Relaxed structures: bilayer CuC2NH2Br

The layers stand free in vacuum.

One layer alone (2 Br, 4 C, 2 Cu, 4 H and 2 N atoms), relaxed in r2SCAN+rVV10:
14
Lattice="3.7699 0.0296 0 -1.9522 8.2686 0 0 0 25.92" pbc="T T F"
H -0.321 2.504 13.947
Br 0.539 7.846 14.046
H -0.262 5.009 14.207
C 0.092 2.974 14.833
C 0.118 4.347 14.978
Cu 0.615 0.201 15.52
N 0.566 2.15 15.784
N 0.621 4.932 16.079
Cu 0.573 6.88 16.344
C 1.069 2.735 16.885
C 1.096 4.108 17.03
H 1.449 2.074 17.656
Br -1.306 7.505 17.817
H 1.508 4.577 17.916
